Relaxed point defects in Y2Pd5Si2 (P4/mmm)

Each is one defect in a periodic cell, named by the atoms that it adds and removes. Nearby atoms may have rearranged, and its site needn't be the most stable one. Unless it was free, the lattice is the bulk crystal's, which may come from another functional.

One interstitial C atom (CPd40Si16Y16), relaxed in r2SCAN with the lattice free:
73
Lattice="-8.2568 -8.2568 0 8.2568 0 -9.1078 16.5135 -16.5136 -18.2155" pbc="T T T"
Pd 16.417 -22.731 -25.349
Pd 18.58 -20.569 -25.349
Pd 20.648 -18.613 -25.194
Pd 22.718 -16.543 -25.194
Si 14.447 -22.731 -23.949
Si 18.58 -18.599 -23.949
Y 12.392 -20.662 -22.773
Y 16.51 -16.544 -22.773
Si 14.451 -18.603 -21.596
Si 18.58 -14.474 -21.597
Pd 12.391 -18.593 -20.351
Pd 14.441 -16.543 -20.352
Pd 10.323 -20.667 -20.326
Pd 16.516 -14.475 -20.326
Y 12.414 -20.64 -18.266
Y 16.489 -16.566 -18.266
Y 16.489 -12.383 -18.266
Pd 10.323 -18.603 -18.219
Y 8.232 -16.566 -18.171
Y 12.414 -16.566 -18.171
Pd 10.323 -14.475 -18.215
Pd 14.451 -14.475 -18.219
Y 12.414 -12.383 -18.171
Pd 14.451 -10.346 -18.219
Pd 8.255 -18.613 -16.086
Pd 10.323 -16.539 -16.111
Pd 8.259 -14.475 -16.111
Pd 12.387 -14.475 -16.111
Pd 10.323 -12.41 -16.112
Pd 14.461 -12.406 -16.086
Pd 12.391 -10.336 -16.086
Pd 14.441 -8.286 -16.086
Si 6.195 -18.603 -14.842
Si 6.199 -14.474 -14.841
Si 10.323 -14.474 -14.841
Si 10.323 -10.351 -14.841
Y 8.254 -12.405 -13.665
Y 8.395 -8.146 -13.665
Y 12.251 -8.146 -13.665
C 10.323 -6.217 -13.665
Y 12.251 -4.29 -13.665
Si 6.199 -14.474 -12.489
Si 10.323 -10.351 -12.489
Si 6.195 -10.346 -12.488
Si 10.323 -6.218 -11.917
Pd 6.185 -12.406 -11.244
Pd 4.135 -10.356 -11.244
Pd 8.255 -10.336 -11.244
Pd 6.205 -8.286 -11.244
Pd 2.066 -16.637 -11.089
Pd 4.229 -14.474 -11.088
Pd 2.066 -12.312 -11.088
Pd 8.161 -6.217 -11.088
Y 4.157 -8.309 -9.159
Y -0.025 -12.383 -9.064
Pd 2.066 -10.346 -9.111
Pd 2.066 -6.218 -9.115
Pd 6.195 -6.218 -9.111
Pd 6.195 -2.09 -9.111
Pd 2.066 -8.38 -7.133
Pd 4.229 -6.217 -7.134
Pd -0.002 -10.336 -6.978
Pd 6.185 -4.149 -6.978
Si 2.066 -6.218 -6.305
Si -2.062 -10.346 -5.734
Y -4.121 -8.287 -4.557
Y 0.138 -4.29 -4.557
Si -2.067 -6.218 -3.381
Si 2.066 -2.085 -3.381
Pd -6.19 -8.282 -2.111
Pd -4.126 -6.218 -2.111
Pd -2.052 -4.149 -2.136
Pd -0.002 -2.1 -2.136
